Relaxed point defects in SbZn2N3 (Imm2)

Each is one defect in a periodic cell, named by the atoms that it adds and removes. Nearby atoms may have rearranged, and its site needn't be the most stable one. Unless it was free, the lattice is the bulk crystal's, which may come from another functional.

N in place of one Zn atom (N28Sb9Zn17, charge +1), loosely relaxed in r2SCAN+rVV10:
54
Lattice="-4.97 -4.9775 -6.9689 4.97 -4.9775 -6.9689 -4.97 -4.9775 6.9689" pbc="T T T"
Zn -1.597 -8.382 -11.484
N 0.007 -8.39 -10.33
Zn 3.282 -6.654 -9.269
Zn -3.305 -6.642 -9.278
Zn -3.24 -13.105 -9.236
Zn -0.016 -6.707 -9.247
N -1.7 -9.976 -8.069
N -1.671 -6.635 -8.11
N 1.644 -6.633 -8.111
Sb -1.662 -5.018 -6.988
Sb 1.66 -5.019 -6.983
Zn -1.672 -8.231 -6.913
Zn 1.656 -8.226 -6.906
N -4.947 -12.069 -6.557
N -3.699 -11.854 -5.897
N -3.353 -8.276 -5.803
N -0.012 -8.281 -5.787
N -3.325 -5.025 -5.779
N -0.002 -4.974 -5.784
N 3.331 -5.026 -5.783
Sb -3.401 -9.958 -4.779
Sb -0.018 -9.919 -4.698
Zn -3.321 -6.709 -4.555
Zn 0.008 -6.683 -4.587
Zn -6.604 -6.702 -4.542
Zn -3.361 -3.39 -4.522
N -5.011 -9.98 -3.518
N -1.717 -9.925 -3.514
N -1.683 -3.283 -3.501
N 1.687 -3.27 -3.512
N -4.959 -6.663 -3.39
N -1.643 -6.578 -3.447
N 1.655 -6.563 -3.448
Sb -1.628 -4.918 -2.353
Sb 1.634 -4.906 -2.358
Zn -4.973 -8.311 -2.263
Zn -1.744 -8.14 -2.277
Sb -4.965 -5.043 -2.259
N 0.003 -4.773 -1.211
N -0.01 -1.528 -1.192
N -6.629 -8.349 -1.108
N -3.306 -8.346 -1.101
N -3.263 -5.001 -1.093
N 0.032 -7.831 -0.765
Sb 0.003 -9.903 -0.02
Zn -6.693 -6.725 0.02
Zn -3.248 -6.723 0.033
Zn -0.014 -3.168 0.004
N -1.176 -6.946 1.078
N -4.976 -6.593 1.16
N -1.633 -3.266 1.174
Sb -1.664 -4.981 2.163
Zn -4.973 -8.212 2.356
N -3.329 -4.909 3.497

N in place of one Zn atom (N28Sb9Zn17, charge +3), loosely relaxed in r2SCAN+rVV10:
54
Lattice="-4.97 -4.9775 -6.9689 4.97 -4.9775 -6.9689 -4.97 -4.9775 6.9689" pbc="T T T"
Sb 0.005 -9.944 -13.837
Zn -1.654 -8.339 -11.506
N -0.01 -8.336 -10.405
Zn -3.287 -6.67 -9.258
Zn 0 -6.736 -9.201
N -1.691 -9.975 -8.104
N -1.666 -6.654 -8.099
N 1.668 -6.652 -8.1
Sb -1.643 -5.037 -6.982
Sb 1.645 -5.032 -6.984
Zn -1.668 -8.254 -6.922
Zn 1.64 -8.251 -6.922
N -4.969 -12.014 -6.483
N -3.728 -11.701 -5.935
N -3.344 -8.305 -5.805
N -0.011 -8.293 -5.796
N 0 -4.984 -5.778
N -3.294 -5.003 -5.743
N 3.297 -4.998 -5.747
Sb -6.552 -9.905 -4.703
Sb -3.384 -9.913 -4.696
Sb -0.006 -9.946 -4.748
Zn 0.001 -6.7 -4.598
Zn -6.63 -6.719 -4.55
Zn -3.303 -6.721 -4.544
Zn -3.327 -3.367 -4.526
N -1.691 -9.968 -3.523
N -1.677 -3.28 -3.497
N 1.663 -3.274 -3.509
N -4.971 -9.976 -3.436
N -4.971 -6.657 -3.428
N -1.631 -6.601 -3.439
N 1.634 -6.6 -3.445
Sb -1.629 -4.924 -2.361
Sb 1.621 -4.918 -2.371
Zn -8.155 -8.171 -2.319
Zn -1.778 -8.167 -2.307
Sb -4.978 -5.007 -2.329
Zn -1.673 -1.693 -2.283
Zn -4.972 -8.261 -2.24
N 0 -4.782 -1.211
N 0.006 -1.468 -1.189
N -6.643 -8.37 -1.113
N -3.3 -8.37 -1.115
N -3.295 -4.992 -1.136
N -0.006 -7.904 -0.567
Zn -3.348 -6.723 -0.061
Zn -6.622 -6.726 -0.047
Zn -0.004 -3.179 -0.014
N -1.24 -6.71 1.022
N -4.978 -6.627 1.139
N -1.641 -3.321 1.154
Zn -4.981 -8.227 2.351
N -3.277 -4.995 3.432

N in place of one Zn atom (N28Sb9Zn17, charge -1), loosely relaxed in r2SCAN+rVV10:
54
Lattice="-4.97 -4.9775 -6.9689 4.97 -4.9775 -6.9689 -4.97 -4.9775 6.9689" pbc="T T T"
Zn -1.649 -8.508 -11.459
N -0.005 -8.293 -10.387
Sb 0.002 -9.923 -9.267
Zn -3.309 -6.642 -9.269
Zn -0.04 -6.624 -9.264
Zn -3.288 -13.16 -9.214
Sb -3.339 -9.913 -9.242
N -1.65 -9.914 -8.054
N -1.669 -6.59 -8.076
N 1.62 -6.593 -8.109
Zn -5.014 -8.228 -6.86
Zn -1.674 -8.186 -6.862
Zn 1.653 -8.163 -6.858
N -3.355 -4.97 -5.821
N 3.321 -5.041 -5.846
N -0.007 -4.942 -5.775
N -3.195 -11.619 -5.664
N -3.337 -8.282 -5.745
N -0.017 -8.27 -5.725
Sb -3.365 -9.96 -4.693
Zn -3.333 -13.229 -4.59
Sb -0.021 -9.878 -4.564
Zn -3.337 -6.662 -4.589
Zn 0.004 -6.651 -4.55
Zn -6.63 -6.659 -4.529
N -5.031 -9.914 -3.494
N -1.686 -3.328 -3.453
N 1.685 -3.316 -3.451
N -1.727 -9.927 -3.448
N -4.965 -6.578 -3.402
N -1.682 -6.584 -3.447
N 1.655 -6.552 -3.404
Zn -5.006 -8.246 -2.299
Zn -1.723 -8.214 -2.298
Sb -1.637 -4.95 -2.336
Zn -1.681 -1.702 -2.287
N -0.03 -8.593 -1.446
N -0.02 -4.829 -1.167
N -0.006 -1.742 -1.164
N -3.339 -8.258 -1.094
N -6.61 -8.249 -1.084
N -3.296 -4.929 -1.096
Sb -6.644 -9.915 -0.025
Sb -3.33 -9.938 -0.034
Zn -3.499 -6.632 -0.019
Zn -6.619 -6.652 0.123
N -0.274 -7.051 0.219
N -1.167 -7.298 0.884
N -4.927 -6.558 1.294
N -1.681 -3.221 1.255
Sb -1.752 -4.986 2.17
Zn -4.981 -8.213 2.418
N -3.312 -4.897 3.544
Sb -4.974 -5.04 6.82

N in place of one Zn atom (N28Sb9Zn17, charge -3), loosely relaxed in r2SCAN+rVV10:
54
Lattice="-4.97 -4.9775 -6.9689 4.97 -4.9775 -6.9689 -4.97 -4.9775 6.9689" pbc="T T T"
Zn -1.577 -8.419 -11.543
N 0.022 -8.351 -10.336
Sb -3.331 -9.901 -9.262
Zn -0.04 -6.641 -9.27
Zn -3.258 -6.651 -9.239
Zn 3.244 -6.667 -9.207
N 1.577 -6.589 -8.056
N -1.669 -9.958 -8.022
N -1.628 -6.639 -8.031
Sb -1.655 -5 -6.92
Sb 1.636 -4.965 -6.921
Zn -1.626 -8.239 -6.802
Zn 1.587 -8.172 -6.802
N -4.78 -12.054 -6.561
N -3.531 -11.753 -5.809
N -3.368 -8.292 -5.796
N -3.285 -5.005 -5.801
N 3.293 -4.996 -5.837
N -0.008 -4.935 -5.7
N -0.023 -8.308 -5.605
Sb -3.49 -9.978 -4.768
Zn -6.589 -6.61 -4.607
Zn -3.366 -6.645 -4.628
Zn -3.319 -3.399 -4.558
Zn -0.008 -6.663 -4.476
Sb -0.013 -9.807 -4.261
N -1.974 -10.053 -3.536
N -5.09 -9.937 -3.544
N 1.738 -3.306 -3.457
N -4.974 -6.614 -3.389
N -1.737 -6.552 -3.42
N 1.715 -6.532 -3.424
N -1.703 -3.326 -3.403
N -0.013 -8.847 -2.364
Zn -8.085 -8.235 -2.385
Zn -5.014 -8.292 -2.294
Zn -1.867 -8.228 -2.335
Sb -4.968 -4.996 -2.254
Sb -1.649 -4.953 -2.274
N 0 -4.747 -1.163
N 0.001 -1.546 -1.212
N -6.611 -8.297 -1.04
N -3.378 -8.252 -1.031
N -3.316 -4.956 -1.031
Sb 0.008 -9.663 -0.363
Zn -0.035 -3.053 0.019
Zn -6.639 -6.685 0.172
Zn -3.44 -6.63 0.151
N -0.909 -7.016 1.1
N -1.649 -3.198 1.183
N -5.012 -6.477 1.407
Sb -1.661 -5.049 1.965
Zn -4.977 -8.173 2.478
N -3.035 -5.062 3.415

N in place of one Zn atom (N28Sb9Zn17, charge +2, atomic moments summing to 0.7 μB), loosely relaxed in r2SCAN+rVV10:
54
Lattice="-4.97 -4.9775 -6.9689 4.97 -4.9775 -6.9689 -4.97 -4.9775 6.9689" pbc="T T T"
Zn -1.629 -8.339 -11.499
N -0.005 -8.365 -10.363
Zn -3.194 -13.142 -9.285
Zn -3.29 -6.664 -9.265
Zn 0.001 -6.728 -9.216
N -1.698 -9.982 -8.086
N -1.663 -6.647 -8.102
N 1.665 -6.648 -8.101
Sb -1.658 -5.031 -6.979
Sb 1.658 -5.031 -6.977
Sb -4.971 -14.868 -6.918
Zn -1.669 -8.248 -6.92
Zn 1.652 -8.248 -6.918
N -4.971 -11.997 -6.516
N -3.718 -11.761 -5.891
N -3.35 -8.285 -5.808
N -0.008 -8.293 -5.794
N -3.31 -5.012 -5.755
N -0.002 -4.984 -5.781
N 3.309 -5.013 -5.754
Sb -6.549 -9.935 -4.748
Sb -3.393 -9.934 -4.744
Sb -0.005 -9.948 -4.74
Zn -6.62 -6.711 -4.554
Zn -3.318 -6.712 -4.552
Zn -0.002 -6.696 -4.592
Zn -3.349 -3.363 -4.527
N -4.971 -9.976 -3.462
N -1.702 -9.953 -3.534
N -1.683 -3.282 -3.498
N 1.671 -3.283 -3.503
N -4.97 -6.665 -3.409
N -1.642 -6.59 -3.445
N 1.64 -6.592 -3.449
Sb -1.635 -4.923 -2.356
Sb 1.625 -4.924 -2.361
Zn -1.767 -8.156 -2.301
Sb -4.975 -5.027 -2.296
Zn -1.677 -1.684 -2.294
Zn -4.97 -8.283 -2.243
N -0.004 -4.769 -1.213
N 0.002 -1.466 -1.195
N -6.642 -8.367 -1.11
N -3.299 -8.367 -1.108
N -3.284 -5.005 -1.115
N -0.006 -7.845 -0.646
Zn -6.664 -6.73 -0.017
Zn -3.292 -6.731 -0.016
Zn -0.004 -3.154 -0.021
N -1.254 -6.786 1.081
N -4.977 -6.626 1.141
N -1.632 -3.308 1.158
Zn -4.978 -8.228 2.358
N -3.269 -4.984 3.426

N in place of one Zn atom (N28Sb9Zn17, charge -2, atomic moments summing to 0.7 μB), loosely relaxed in r2SCAN+rVV10:
54
Lattice="-4.97 -4.9775 -6.9689 4.97 -4.9775 -6.9689 -4.97 -4.9775 6.9689" pbc="T T T"
Zn -1.582 -8.45 -11.529
N 0.028 -8.349 -10.347
Zn -0.047 -6.644 -9.274
Zn -3.243 -6.658 -9.245
Zn 3.235 -6.678 -9.212
N 1.573 -6.583 -8.058
N -1.667 -9.953 -8.041
N -1.63 -6.646 -8.022
Sb -1.646 -4.981 -6.953
Zn -1.624 -8.252 -6.801
Zn 1.581 -8.169 -6.804
N -4.714 -12.143 -6.486
N 3.331 -4.982 -5.886
N -5.775 -12.059 -5.822
N -3.456 -11.739 -5.795
N -3.368 -8.316 -5.802
N -3.324 -4.988 -5.846
N -0.003 -4.915 -5.727
N -0.027 -8.304 -5.583
Sb -3.492 -9.978 -4.736
Zn -3.38 -6.654 -4.657
Zn -6.59 -6.633 -4.63
Zn -3.304 -3.397 -4.551
Zn -0.012 -6.633 -4.514
Sb -0.037 -9.806 -4.248
N -1.962 -10.018 -3.491
N -5.12 -9.944 -3.546
N -1.743 -6.537 -3.465
N 1.709 -6.529 -3.457
N 1.735 -3.303 -3.468
N -4.979 -6.614 -3.415
N -1.684 -3.32 -3.413
Zn -8.109 -8.2 -2.372
Zn -5.027 -8.284 -2.307
Zn -1.886 -8.169 -2.333
Sb -4.97 -5.002 -2.275
Sb -1.64 -4.951 -2.293
Sb 1.633 -4.929 -2.308
N -0.041 -8.781 -2.161
N 0 -4.822 -1.156
N 0.004 -1.601 -1.217
N -3.316 -4.941 -1.064
N -6.616 -8.276 -1.048
N -3.39 -8.206 -1.027
Sb 0.005 -9.769 -0.33
Sb -3.336 -9.914 0.008
Zn -0.042 -3.119 0.018
Zn -6.605 -6.669 0.163
Zn -3.438 -6.578 0.173
N -1.658 -3.223 1.179
N -5.018 -6.45 1.417
Sb -1.729 -5.068 1.966
Zn -4.972 -8.154 2.448
N -3.085 -5.009 3.469

Zn in place of one N atom (N26Sb9Zn19, charge +1), loosely relaxed in r2SCAN+rVV10:
54
Lattice="-4.97 -4.9775 -6.9689 4.97 -4.9775 -6.9689 -4.97 -4.9775 6.9689" pbc="T T T"
Sb 0.011 -9.885 -9.38
Sb -3.299 -10.018 -9.256
Zn -3.315 -13.237 -9.22
Zn -3.321 -6.7 -9.207
Zn 0.001 -6.63 -9.113
N -1.664 -10.025 -8.066
N -1.656 -6.684 -8.09
N 1.66 -6.688 -8.091
Sb -1.644 -5.038 -7.002
Sb 1.647 -5.04 -7
Zn -1.638 -8.309 -6.914
Zn -4.969 -8.224 -6.897
N 0.001 -8.351 -5.752
N -3.3 -8.275 -5.785
N -3.293 -5.01 -5.772
N 0.001 -5.028 -5.775
N 3.299 -5.003 -5.767
N -3.351 -11.586 -5.721
Sb -3.275 -9.871 -4.655
Zn 0.002 -6.74 -4.566
Zn 0 -3.327 -4.559
Zn -6.602 -6.708 -4.529
Zn -3.328 -6.709 -4.531
Zn -4.966 -12.215 -4.417
N -4.968 -9.948 -3.487
N -1.644 -9.979 -3.441
N -4.965 -6.652 -3.399
N -1.645 -6.65 -3.428
N 1.652 -6.65 -3.429
N -1.603 -3.374 -3.354
N 1.602 -3.371 -3.357
Sb -1.662 -5.043 -2.282
Zn -1.657 -8.26 -2.25
Zn -4.971 -8.209 -2.21
Zn -1.643 -1.723 -2.238
N -6.637 -8.359 -1.102
N -3.305 -8.361 -1.101
N 0 -8.32 -1.114
N -3.292 -5.048 -1.089
N 0.006 -4.968 -1.103
N 0.003 -1.627 -1.097
Sb 0.003 -9.947 -0.003
Zn -6.587 -6.724 0.033
Zn -3.352 -6.726 0.034
Zn 0.001 -6.67 -0.046
Zn -3.325 -3.333 0.062
N -4.97 -6.686 1.24
N -1.619 -6.604 1.24
N -1.663 -3.297 1.188
Zn -7.858 -8.318 2.217
Zn -2.069 -8.308 2.225
Sb -4.969 -5.016 2.302
Sb -1.691 -4.898 2.311
N -3.322 -5.001 3.526

Zn in place of one N atom (N26Sb9Zn19, charge +3), loosely relaxed in r2SCAN+rVV10:
54
Lattice="-4.97 -4.9775 -6.9689 4.97 -4.9775 -6.9689 -4.97 -4.9775 6.9689" pbc="T T T"
Sb 0.003 -9.776 -9.409
Sb -3.309 -10.017 -9.272
Zn -3.328 -13.234 -9.231
Zn -3.336 -6.702 -9.201
Zn 0.007 -6.585 -8.957
N -1.635 -9.968 -8.099
N -1.686 -6.689 -8.069
N 1.704 -6.695 -8.073
Sb -1.645 -5.017 -7.016
Sb 1.653 -5.022 -7.015
Zn -1.655 -8.29 -6.872
Zn 1.654 -8.292 -6.872
Zn -4.971 -8.247 -6.894
N -0.001 -8.333 -5.751
N -3.289 -5.024 -5.79
N 0.004 -5.013 -5.789
N 3.298 -5.02 -5.785
N -3.37 -11.657 -5.675
N -3.328 -8.307 -5.749
Sb -3.261 -9.911 -4.639
Zn 0.002 -6.721 -4.57
Zn 0.001 -3.305 -4.564
Zn -6.616 -6.703 -4.538
Zn -3.315 -6.706 -4.54
Zn -4.968 -12.229 -4.43
N -4.97 -10.217 -3.526
N -1.634 -9.988 -3.436
N -1.648 -6.651 -3.435
N 1.654 -6.649 -3.436
N -4.966 -6.534 -3.419
N -1.6 -3.365 -3.35
N 1.602 -3.362 -3.35
Zn -1.645 -8.259 -2.263
Sb -1.656 -5.042 -2.302
Zn -4.97 -8.057 -2.152
Zn -1.614 -1.725 -2.235
N -6.641 -8.336 -1.126
N -3.3 -8.34 -1.123
N -0.001 -8.332 -1.119
N -3.333 -4.99 -1.132
N 0.002 -4.983 -1.099
N 0.008 -1.661 -1.084
Zn 0.002 -6.69 -0.063
Zn -6.572 -6.704 0.015
Zn -3.372 -6.703 0.01
N -4.967 -6.667 1.227
N -1.644 -3.326 1.219
N -1.587 -6.676 1.299
Zn -7.783 -8.365 2.175
Zn -2.161 -8.358 2.171
Sb -4.96 -4.998 2.302
Sb -1.713 -4.928 2.33
N -3.329 -5.009 3.54
Sb -4.966 -4.991 6.941

Zn in place of one N atom (N26Sb9Zn19, charge -1), loosely relaxed in r2SCAN+rVV10:
54
Lattice="-4.97 -4.9775 -6.9689 4.97 -4.9775 -6.9689 -4.97 -4.9775 6.9689" pbc="T T T"
Zn -1.678 -11.629 -11.515
Sb 0.007 -9.765 -9.373
Zn 0 -6.716 -9.345
Zn -3.338 -13.239 -9.215
Sb -3.318 -9.984 -9.232
Zn -3.405 -6.637 -9.116
N -1.614 -6.713 -8.194
N 1.617 -6.712 -8.192
N -1.676 -9.999 -8.068
Zn -1.649 -8.272 -6.924
Zn 1.653 -8.271 -6.921
Zn -4.97 -8.096 -6.85
Sb -4.97 -14.698 -6.654
N -3.302 -11.569 -5.761
N -3.289 -8.265 -5.754
N 0 -8.328 -5.762
N -3.058 -5.009 -5.786
N 0.002 -5.025 -5.83
N 3.057 -5.008 -5.779
Sb -3.292 -9.897 -4.657
Zn -4.97 -12.635 -4.647
Zn 0.001 -6.698 -4.576
Zn -0.003 -3.34 -4.589
Zn -3.288 -6.647 -4.546
N -1.637 -9.973 -3.454
N -4.968 -9.899 -3.489
N -4.969 -6.511 -3.456
N -1.626 -6.617 -3.399
N 1.63 -6.619 -3.4
N -1.555 -3.317 -3.306
N 1.547 -3.314 -3.308
Zn -4.97 -8.124 -2.311
Sb -1.651 -5.008 -2.256
Zn -1.633 -8.26 -2.246
Zn -1.562 -1.66 -2.148
N -6.605 -8.351 -1.17
N -3.335 -8.351 -1.169
N 0 -8.296 -1.114
N -3.286 -5.023 -1.088
N 0.004 -4.892 -1.057
N 0 -1.415 -0.914
Sb -6.557 -10.041 -0.131
Sb -3.378 -10.038 -0.128
Zn 0.001 -6.633 -0.06
Zn -6.58 -6.725 -0.011
Zn -3.359 -6.725 -0.009
N -4.971 -6.676 1.22
N -1.666 -6.59 1.2
N -1.679 -3.291 1.219
Zn -7.708 -8.289 2.176
Zn -2.227 -8.286 2.183
Sb -4.969 -5.001 2.29
Sb -1.676 -4.925 2.312
N -3.331 -4.996 3.515

Zn in place of one N atom (N26Sb9Zn19, charge +2, atomic moments summing to 0.7 μB), loosely relaxed in r2SCAN+rVV10:
54
Lattice="-4.97 -4.9775 -6.9689 4.97 -4.9775 -6.9689 -4.97 -4.9775 6.9689" pbc="T T T"
Sb 0.006 -9.842 -9.366
Sb -3.305 -10.018 -9.266
Zn -3.322 -13.235 -9.226
Zn -3.328 -6.701 -9.21
Zn 0.003 -6.611 -9.032
N -1.664 -10.008 -8.069
N -1.674 -6.689 -8.081
N 1.683 -6.694 -8.083
Sb -1.642 -5.03 -7.01
Sb 1.647 -5.033 -7.01
Zn -1.651 -8.302 -6.893
Zn -4.97 -8.232 -6.897
N -3.316 -8.281 -5.768
N 0 -8.347 -5.756
N -3.289 -5.016 -5.784
N 0.003 -5.027 -5.781
N 3.296 -5.012 -5.782
N -3.359 -11.612 -5.7
Sb -3.26 -9.881 -4.654
Zn 0.003 -6.738 -4.569
Zn 0 -3.323 -4.561
Zn -6.607 -6.7 -4.531
Zn -3.322 -6.702 -4.534
Zn -4.968 -12.193 -4.423
N -4.967 -10.071 -3.508
N -1.641 -9.981 -3.437
N -1.645 -6.651 -3.432
N 1.654 -6.65 -3.434
N -4.965 -6.594 -3.406
N -1.605 -3.371 -3.356
N 1.607 -3.368 -3.358
Zn -1.651 -8.258 -2.255
Sb -1.658 -5.043 -2.294
Zn -4.97 -8.146 -2.193
Zn -1.63 -1.725 -2.241
N -6.638 -8.352 -1.116
N -3.304 -8.354 -1.114
N 0 -8.32 -1.114
N -3.299 -5.031 -1.097
N 0.004 -4.971 -1.103
N 0.005 -1.643 -1.095
Zn 0.002 -6.674 -0.052
Zn -6.583 -6.723 0.03
Zn -3.353 -6.725 0.032
Zn -3.319 -3.327 0.077
N -4.969 -6.684 1.235
N -1.653 -3.301 1.202
N -1.607 -6.63 1.265
Zn -7.84 -8.34 2.203
Zn -2.093 -8.335 2.204
Sb -4.972 -5.012 2.299
Sb -1.704 -4.904 2.314
N -3.327 -5.003 3.529
Sb -4.966 -4.979 6.949

Zn in place of one Sb atom (N27Sb8Zn19, charge -3), loosely relaxed in r2SCAN+rVV10:
54
Lattice="-4.97 -4.9775 -6.9689 4.97 -4.9775 -6.9689 -4.97 -4.9775 6.9689" pbc="T T T"
Zn -1.647 -8.298 -11.618
Zn 1.645 -8.298 -11.615
N -0.002 -8.301 -10.415
Zn -3.371 -13.214 -9.173
Zn -3.367 -6.693 -9.172
Zn 0.002 -6.685 -9.222
N -1.652 -9.958 -8.113
N -1.642 -6.609 -8.094
N 1.646 -6.614 -8.094
Zn -4.962 -11.768 -6.952
Zn -4.976 -8.145 -6.954
Sb -1.722 -4.975 -6.952
Sb 1.714 -4.982 -6.957
Zn -1.665 -8.218 -6.914
Zn 1.658 -8.222 -6.912
N -3.315 -11.602 -5.77
N -3.324 -8.308 -5.776
N -0.004 -8.318 -5.758
N -3.289 -4.977 -5.766
N -0.001 -4.981 -5.797
N 3.287 -4.981 -5.768
Sb -3.311 -9.953 -4.692
Zn 0.001 -6.678 -4.576
Zn -6.615 -6.637 -4.646
Zn -3.322 -6.636 -4.648
Zn -0.002 -3.281 -4.577
N -4.969 -9.958 -3.48
N -1.67 -9.961 -3.468
N -4.968 -6.635 -3.446
N -1.675 -6.635 -3.447
N 1.678 -6.629 -3.447
N -1.678 -3.331 -3.447
N 1.675 -3.326 -3.449
Sb -4.968 -4.98 -2.375
Sb -1.651 -4.984 -2.368
Sb 1.649 -4.976 -2.366
Zn -4.972 -8.25 -2.254
Zn -1.603 -8.245 -2.201
Zn -1.6 -1.724 -2.205
N -6.615 -8.323 -1.127
N -3.328 -8.326 -1.126
N 0 -8.323 -1.138
N -3.318 -4.983 -1.142
N -0.001 -4.981 -1.146
N 0.001 -1.636 -1.141
Zn -6.628 -6.716 0.057
Zn -3.305 -6.719 0.056
N -4.967 -6.618 1.211
N -1.645 -6.626 1.194
N -1.654 -3.333 1.196
Sb -4.972 -4.979 2.327
Sb -1.656 -4.981 2.277
N -3.3 -4.98 3.499
Zn -4.97 -4.98 6.914

Zn in place of one Sb atom (N27Sb8Zn19, charge -2, atomic moments summing to 0.8 μB), loosely relaxed in r2SCAN+rVV10:
54
Lattice="-4.97 -4.9775 -6.9689 4.97 -4.9775 -6.9689 -4.97 -4.9775 6.9689" pbc="T T T"
Zn -1.646 -8.294 -11.609
Zn 1.645 -8.295 -11.609
N 0 -8.298 -10.41
Zn -3.375 -13.22 -9.193
Zn -3.374 -6.698 -9.191
Zn 0.001 -6.688 -9.222
N -1.657 -9.959 -8.113
N -1.659 -6.614 -8.101
N 1.661 -6.615 -8.099
Sb -1.719 -4.978 -6.955
Sb 1.718 -4.979 -6.956
Zn -4.969 -11.766 -6.936
Zn -1.667 -8.222 -6.917
Zn 1.661 -8.224 -6.916
Zn -4.971 -8.148 -6.937
N -3.316 -11.606 -5.77
N -3.321 -8.306 -5.772
N -0.003 -8.311 -5.771
N -3.288 -4.979 -5.76
N 0 -4.981 -5.806
N 3.288 -4.979 -5.76
Sb -3.315 -9.955 -4.689
Zn 0.001 -6.678 -4.584
Zn -6.615 -6.64 -4.64
Zn -3.324 -6.64 -4.64
Zn 0 -3.281 -4.585
N -4.971 -9.958 -3.474
N -1.66 -9.96 -3.474
N -4.97 -6.638 -3.442
N -1.668 -6.633 -3.447
N 1.669 -6.635 -3.445
N -1.669 -3.323 -3.445
N 1.668 -3.325 -3.448
Sb -4.972 -4.98 -2.37
Sb -1.642 -4.98 -2.36
Sb 1.645 -4.978 -2.361
Zn -4.971 -8.248 -2.254
Zn -1.596 -8.239 -2.224
Zn -1.597 -1.717 -2.223
N -6.632 -8.322 -1.133
N -3.311 -8.323 -1.134
N -0.001 -8.327 -1.12
N -3.314 -4.982 -1.146
N 0.001 -4.982 -1.136
N 0 -1.633 -1.12
Zn -6.632 -6.715 0.054
Zn -3.304 -6.715 0.052
N -4.968 -6.627 1.198
N -1.65 -6.629 1.197
N -1.654 -3.329 1.196
Sb -4.967 -4.98 2.302
Sb -1.658 -4.978 2.279
N -3.308 -4.982 3.497
Zn -4.97 -4.98 6.944

Sb in place of one Zn atom (N27Sb10Zn17, charge +3), loosely relaxed in r2SCAN+rVV10:
54
Lattice="-4.97 -4.9775 -6.9689 4.97 -4.9775 -6.9689 -4.97 -4.9775 6.9689" pbc="T T T"
Zn -1.669 -8.279 -11.51
Zn 1.659 -8.279 -11.511
N -0.004 -8.302 -10.418
Sb -0.008 -9.955 -9.323
Zn -3.298 -6.697 -9.225
Zn 0 -6.711 -9.206
N -1.665 -9.959 -8.108
N -1.662 -6.629 -8.096
N 1.662 -6.626 -8.097
Sb -4.971 -11.652 -6.905
Zn -4.976 -8.201 -6.891
Zn -1.655 -8.234 -6.921
Zn 1.638 -8.232 -6.924
Sb -4.973 -5.067 -6.917
N -3.336 -11.577 -5.761
N -3.319 -8.296 -5.784
N -0.006 -8.307 -5.787
N -3.306 -4.969 -5.772
N 0 -4.979 -5.785
N 3.302 -4.968 -5.77
Sb -0.005 -9.951 -4.712
Sb -6.631 -9.862 -4.611
Sb -3.312 -9.864 -4.609
Zn -6.626 -6.689 -4.575
Zn -3.313 -6.689 -4.574
Zn 0.001 -6.697 -4.62
N -1.649 -9.975 -3.464
N -1.637 -6.641 -3.452
N 1.638 -6.644 -3.451
N -1.642 -3.312 -3.452
N 1.63 -3.314 -3.453
N -4.972 -9.961 -3.435
N -4.97 -6.629 -3.443
Sb -1.719 -4.974 -2.414
Sb 1.712 -4.976 -2.413
Zn -8.235 -8.258 -2.306
Zn -1.71 -8.254 -2.307
Zn -1.669 -1.717 -2.253
Zn -4.972 -8.216 -2.229
N -6.648 -8.317 -1.119
N -3.296 -8.314 -1.12
N -0.002 -8.314 -1.071
N -3.316 -4.979 -1.142
N -0.005 -5.015 -1.135
N 0.002 -1.642 -1.143
Sb -6.613 -9.969 -0.033
Sb -3.327 -9.966 -0.034
Zn -6.563 -6.699 0.012
Zn -3.378 -6.696 0.012
N -4.971 -6.631 1.197
N -1.637 -6.597 1.208
N -1.665 -3.317 1.181
Zn -4.977 -8.248 2.354
N -3.325 -4.999 3.501

Sb in place of one Zn atom (N27Sb10Zn17, charge +1), loosely relaxed in r2SCAN+rVV10:
54
Lattice="-4.97 -4.9775 -6.9689 4.97 -4.9775 -6.9689 -4.97 -4.9775 6.9689" pbc="T T T"
Zn -1.661 -8.278 -11.531
Zn 1.655 -8.279 -11.532
N -0.003 -8.31 -10.424
Zn -3.27 -13.215 -9.279
Sb -0.003 -9.952 -9.313
Zn -3.305 -6.7 -9.23
Zn 0 -6.712 -9.215
N -1.658 -9.954 -8.108
N -1.662 -6.629 -8.094
N 1.662 -6.626 -8.094
Sb -4.972 -11.672 -6.939
Zn -4.973 -8.232 -6.878
Zn -1.656 -8.24 -6.909
Zn 1.646 -8.238 -6.911
Sb -4.974 -5.081 -6.946
N -3.315 -8.325 -5.771
N -0.004 -8.305 -5.779
N -3.307 -4.98 -5.782
N -0.002 -4.971 -5.792
N 3.302 -4.978 -5.78
N -3.318 -11.578 -5.746
Sb -0.003 -9.937 -4.675
Sb -6.643 -9.891 -4.586
Sb -3.3 -9.894 -4.585
Zn -6.63 -6.698 -4.584
Zn -3.315 -6.7 -4.585
Zn -0.002 -6.686 -4.614
N -1.649 -6.617 -3.461
N 1.645 -6.618 -3.46
N -1.653 -3.312 -3.474
N 1.643 -3.313 -3.476
N -4.972 -9.961 -3.422
N -1.625 -9.959 -3.433
N -4.972 -6.618 -3.45
Sb -1.711 -4.957 -2.399
Sb 1.701 -4.957 -2.398
Zn -1.706 -8.236 -2.31
Zn -1.665 -1.721 -2.26
Zn -4.972 -8.216 -2.243
N -0.006 -4.981 -1.162
N -0.004 -8.379 -1.132
N -6.642 -8.308 -1.119
N -3.303 -8.306 -1.118
N -3.319 -4.975 -1.138
N 0.001 -1.681 -1.137
Sb -6.62 -9.962 -0.035
Sb -3.322 -9.96 -0.035
Zn -6.577 -6.685 0.028
Zn -3.366 -6.683 0.029
N -4.972 -6.602 1.201
N -1.656 -6.6 1.224
N -1.664 -3.344 1.197
Zn -4.975 -8.231 2.348
N -3.347 -4.983 3.533
